Relaxed point defects in Pd3Te4 (C2/m)

Each is one defect in a periodic cell, named by the atoms that it adds and removes. Nearby atoms may have rearranged, and its site needn't be the most stable one. Unless it was free, the lattice is the bulk crystal's, which may come from another functional.

One interstitial H atom (HPd15Te20), relaxed in r2SCAN with the lattice free:
36
Lattice="6.704 6.2414 -0.0015 -2.955 6.246 -5.9609 -3.7615 8.3301 5.9658" pbc="T T T"
Pd -0.534 6.207 -4.343
Pd -0.542 10.37 -4.325
Te 3.566 8.295 -3.212
Te -3.086 10.386 -3.205
Te 3.61 12.466 -3.223
Te 0.167 12.457 -2.75
Te 0.123 8.286 -2.739
Pd -2.437 8.303 -1.617
Pd 4.274 10.383 -1.638
Pd -2.419 12.455 -1.604
Te 1.892 2.037 -0.168
Te 1.915 10.383 -0.164
Te -4.832 12.469 -0.171
Te 1.88 14.542 -0.188
Te 1.858 6.214 -0.125
Pd -0.008 4.132 0
Pd 0.016 8.303 0.009
Pd -0.008 12.465 -0.001
Pd -0.021 16.617 0.004
Te 4.829 8.293 0.123
Te -1.908 6.228 0.168
Te -1.9 10.371 0.176
Te -1.909 14.54 0.191
Te -1.943 18.699 0.168
Pd 2.539 8.303 1.604
Pd -4.314 10.385 1.609
Pd 2.404 12.447 1.61
Te -0.184 12.443 2.749
Te 0.002 8.296 2.752
H -1.889 8.297 2.983
Te -3.779 8.298 3.214
Te 3.11 10.393 3.216
Te -3.647 12.455 3.21
Pd 0.522 10.389 4.355
Pd 0.387 14.533 4.361
Pd 2.91 14.533 5.955

One interstitial F atom (FPd30Te40), relaxed in r2SCAN with the lattice free:
71
Lattice="-2.9731 10.3878 -5.9644 -0.0001 20.7757 0 19.4009 -20.7756 11.9526" pbc="T T T"
Pd -0.559 14.543 -4.355
Pd -0.566 18.691 -4.352
Pd -0.566 22.873 -4.352
Pd -0.559 27.021 -4.355
Pd -0.574 10.394 -4.346
F 1.897 20.782 -2.951
Te 0.109 8.31 -2.766
Te 0.109 12.478 -2.766
Te 0.093 16.628 -2.744
Te -0.305 20.782 -2.709
Te 0.093 24.935 -2.744
Te 1.895 2.064 -0.184
Te 1.921 6.239 -0.168
Te 1.959 10.394 -0.187
Te 1.921 14.55 -0.168
Te 1.895 18.724 -0.184
Pd 0.012 8.291 -0.016
Pd 0.012 12.497 -0.016
Pd 6.756 2.11 0.078
Pd 6.755 18.679 0.078
Te 4.809 0.006 0.249
Te 4.847 4.162 0.23
Te 4.872 8.337 0.246
Te 4.872 12.452 0.246
Te 4.847 16.626 0.23
Pd 9.194 -2.078 1.72
Pd 9.194 2.091 1.72
Pd 9.229 6.235 1.695
Pd 9.229 14.553 1.695
Te 6.659 -2.078 2.828
Te 6.659 2.09 2.828
Te 6.674 6.241 2.806
Te 7.072 10.394 2.771
Te 6.674 14.548 2.806
Te 9.904 -4.153 3.294
Te 9.896 0.006 3.297
Te 9.904 4.166 3.294
Te 9.948 8.293 3.291
Te 9.948 12.495 3.291
Pd 7.326 -4.142 4.417
Pd 7.342 0.006 4.408
Pd 7.326 4.155 4.417
Pd 7.333 8.303 4.415
Pd 13.722 10.394 4.392
Pd 7.333 12.485 4.415
Te 11.633 -6.214 5.873
Te 11.695 -2.068 5.865
Te 11.695 2.08 5.865
Te 11.633 6.227 5.873
Pd 16.398 -6.243 5.997
Pd 9.77 -4.132 6.018
Pd 9.825 0.006 6.039
Pd 9.77 4.144 6.018
Pd 16.398 6.256 5.997
Te 11.509 10.394 5.953
Pd 16.343 10.394 5.976
Te 14.473 -8.308 6.15
Te 14.536 -4.161 6.142
Te 14.659 0.006 6.062
Te 14.536 4.173 6.142
Te 14.473 8.32 6.15
Pd 12.447 0.006 7.623
Te 16.264 -14.541 8.72
Te 16.273 -10.381 8.718
Te 16.264 -6.222 8.72
Te 16.22 -2.095 8.724
Te 16.22 2.108 8.724
Pd 16.94 -16.61 10.32
Pd 16.975 -12.466 10.295
Pd 16.975 -8.297 10.295
Pd 16.939 -4.153 10.32

One interstitial N atom (NPd30Te40), relaxed in r2SCAN with the lattice free:
71
Lattice="-2.9358 -10.4066 -5.9793 -0.0935 20.8295 0.014 19.2723 20.756 12.0243" pbc="T T T"
Pd -0.53 -6.239 -4.366
Pd -0.519 -2.051 -4.391
Pd -0.745 2.132 -4.394
Pd -0.612 6.235 -4.36
Pd -0.609 10.427 -4.338
Te 0.067 0.093 -2.86
Te 0.114 -4.134 -2.773
Te 0.021 4.155 -2.777
Te 0.05 8.312 -2.78
Te 0.071 12.521 -2.756
Te 1.861 6.24 -0.178
Te 1.824 10.403 -0.229
Te 1.808 14.595 -0.196
Pd -0.025 0.037 -0.078
Te 1.908 2.068 -0.149
Te 1.792 18.743 -0.136
Pd -0.029 8.323 -0.039
Pd 6.711 2.067 0.103
Pd 6.545 14.416 0.133
Pd 6.601 18.661 0.083
Te 4.812 4.147 0.215
Te 4.825 8.281 0.206
Te 4.736 16.59 0.224
Te 4.714 20.779 0.247
Te 4.723 12.249 0.477
Pd 9.11 6.172 1.726
Pd 9.084 14.536 1.676
Pd 9.081 18.693 1.675
Pd 9.071 22.856 1.724
N 4.821 11.208 2.329
Te 6.496 6.278 2.737
Te 6.694 10.425 2.766
Te 6.593 14.527 2.847
Te 6.579 18.706 2.831
Te 6.587 22.9 2.923
Te 9.697 8.291 3.301
Te 9.797 12.464 3.303
Te 9.82 16.615 3.251
Te 9.781 20.761 3.266
Te 9.663 24.928 3.369
Pd 7.16 8.283 4.417
Pd 7.252 12.446 4.433
Pd 7.221 16.624 4.409
Pd 7.136 25.063 4.38
Pd 7.24 20.778 4.471
Te 11.432 10.36 5.913
Te 11.532 14.528 5.915
Te 11.601 18.671 5.886
Te 11.522 22.858 5.864
Te 11.425 27.011 5.868
Pd 9.692 16.635 5.972
Pd 9.783 20.714 5.978
Pd 16.201 22.893 6.027
Te 14.456 20.762 6.106
Te 14.321 24.962 6.144
Te 14.324 29.143 6.122
Te 14.41 12.432 6.167
Te 14.418 16.593 6.185
Pd 12.209 20.793 7.62
Te 16.228 18.732 8.754
Te 16.006 22.869 8.791
Te 16.057 27.007 8.76
Te 16.104 31.189 8.751
Te 16.079 35.365 8.762
Pd 16.797 29.082 10.336
Pd 16.774 33.279 10.327
Pd 16.664 20.804 10.393
Pd 16.765 24.938 10.366
Pd 16.724 37.458 10.357
Pd 19.23 24.929 11.994
Pd 19.158 37.425 12.006

One interstitial C atom (CPd30Te40), relaxed in r2SCAN with the lattice free:
71
Lattice="-3.0579 10.4751 -5.9875 -0.0504 20.9742 0.0622 19.4707 -20.9818 12.1641" pbc="T T T"
Pd -0.616 10.48 -4.379
Pd -0.63 14.672 -4.312
Pd -0.618 18.878 -4.297
Pd -0.608 23.065 -4.318
Pd -0.672 27.269 -4.316
Te 0.042 8.391 -2.764
Te 0.029 12.558 -2.744
Te 0.032 16.75 -2.711
Te 0.064 20.972 -2.714
Te 0.028 25.194 -2.723
Te 1.877 2.116 -0.127
Te 1.879 6.313 -0.097
Te 1.858 10.486 -0.108
Te 1.843 14.668 -0.102
Te 1.777 18.853 -0.117
Pd 0.014 4.194 -0.008
Pd -0.015 8.401 0.024
Pd -0.028 12.569 0.026
Te 4.75 4.259 0.18
Te 4.783 8.397 0.228
Te 4.767 12.588 0.215
Te 4.705 16.817 0.161
Pd 6.809 2.399 0.255
Te 4.813 20.626 0.309
Pd 9.231 -2.14 1.768
Pd 9.187 2.051 1.809
Pd 9.154 6.261 1.794
Pd 9.093 10.393 1.773
Pd 8.99 14.556 1.875
Te 6.286 14.918 2.748
Te 6.534 6.288 2.809
Te 6.482 10.546 2.812
Te 6.694 -2.061 2.856
Te 6.654 2.125 2.923
Te 9.813 -4.306 3.311
Te 9.93 -0.051 3.372
Te 9.862 4.182 3.362
Te 9.782 8.328 3.368
Te 9.712 12.293 3.576
Pd 7.052 12.915 4.255
Pd 7.269 -4.139 4.412
Pd 7.27 4.237 4.441
Pd 7.164 8.403 4.388
Pd 7.307 0.016 4.458
C 8.438 11.826 5.233
Te 11.718 -6.192 6.02
Pd 9.734 -4.201 6.043
Te 11.611 -2.145 5.95
Te 11.602 2.059 6.029
Te 11.609 6.235 6.042
Pd 9.727 -0.024 6.091
Pd 9.71 4.209 6.057
Pd 9.837 8.32 6.108
Te 11.684 10.444 6.098
Pd 16.402 -10.484 6.18
Pd 16.344 6.222 6.224
Te 14.545 -8.398 6.279
Te 14.575 -4.186 6.309
Te 14.511 -0.033 6.326
Te 14.52 8.34 6.326
Te 14.459 4.099 6.393
Te 16.311 -14.714 8.907
Te 16.283 -10.497 8.928
Te 16.296 -6.323 8.942
Te 16.321 -2.118 8.964
Te 16.367 2.081 8.971
Pd 17.053 -16.775 10.498
Pd 16.997 -12.598 10.493
Pd 16.983 -8.422 10.526
Pd 16.971 -4.239 10.557
Pd 17.007 -0.028 10.56

One interstitial B atom (BPd30Te40), relaxed in r2SCAN with the lattice free:
71
Lattice="-2.9897 10.4461 -5.9954 -0.004 20.8947 0.0048 19.3285 -20.8936 12.0885" pbc="T T T"
Pd -0.601 14.664 -4.405
Pd -0.574 22.939 -4.354
Pd -0.607 10.461 -4.334
Pd -0.592 27.154 -4.325
Pd -1.183 19.772 -4.096
Te 0.039 12.587 -2.795
Te 0.156 16.703 -2.833
Te 0.041 8.365 -2.749
Te 0.061 25.051 -2.747
Te 0.416 21.084 -2.59
Te 1.775 10.582 -0.407
Te 1.891 6.357 -0.161
Te 1.895 2.126 -0.106
Te 1.876 14.641 -0.117
Te 1.861 18.817 -0.089
Te 4.774 -0.013 0.21
Te 4.784 4.169 0.174
Te 4.817 8.271 0.234
Te 4.778 12.518 0.182
Te 4.773 16.698 0.206
B 2.928 7.692 1.414
Pd 9.131 -2.103 1.711
Pd 9.119 2.07 1.719
Pd 9.121 6.249 1.7
Pd 9.148 10.465 1.697
Pd 9.13 14.626 1.725
Te 6.609 -2.104 2.791
Te 6.607 2.076 2.805
Te 6.622 6.234 2.819
Te 6.63 10.446 2.816
Te 6.59 14.613 2.807
Te 9.845 -4.191 3.293
Te 9.815 -0.016 3.312
Te 9.819 4.167 3.299
Te 9.719 8.355 3.296
Te 9.812 12.53 3.305
Pd 7.263 -4.189 4.395
Pd 7.247 -0.029 4.427
Pd 7.236 4.159 4.414
Pd 7.195 8.338 4.425
Pd 7.253 12.532 4.412
Te 11.553 -6.282 5.904
Te 11.568 -2.082 5.91
Te 11.568 2.106 5.927
Te 11.55 6.259 5.919
Te 11.527 10.433 5.931
Pd 9.672 -8.375 6.048
Pd 9.701 -4.23 6.036
Pd 9.706 0.068 6.046
Pd 9.679 4.175 6.049
Pd 9.657 8.346 6.041
Pd 16.271 -6.341 6.106
Pd 16.298 -2.11 6.142
Pd 16.3 2.184 6.076
Pd 16.287 6.324 6.13
Pd 16.262 -10.434 6.165
Te 14.403 -8.393 6.184
Te 14.441 -4.2 6.213
Te 14.462 0.042 6.22
Te 14.447 4.216 6.211
Te 14.419 8.366 6.206
Te 16.178 -14.639 8.845
Te 16.143 -6.278 8.816
Te 16.192 2.052 8.821
Te 16.152 -10.458 8.873
Te 15.914 -2.165 8.913
Pd 16.855 -16.741 10.406
Pd 16.851 -8.345 10.414
Pd 16.877 -4.185 10.401
Pd 16.825 -0.048 10.414
Pd 16.871 -12.549 10.453
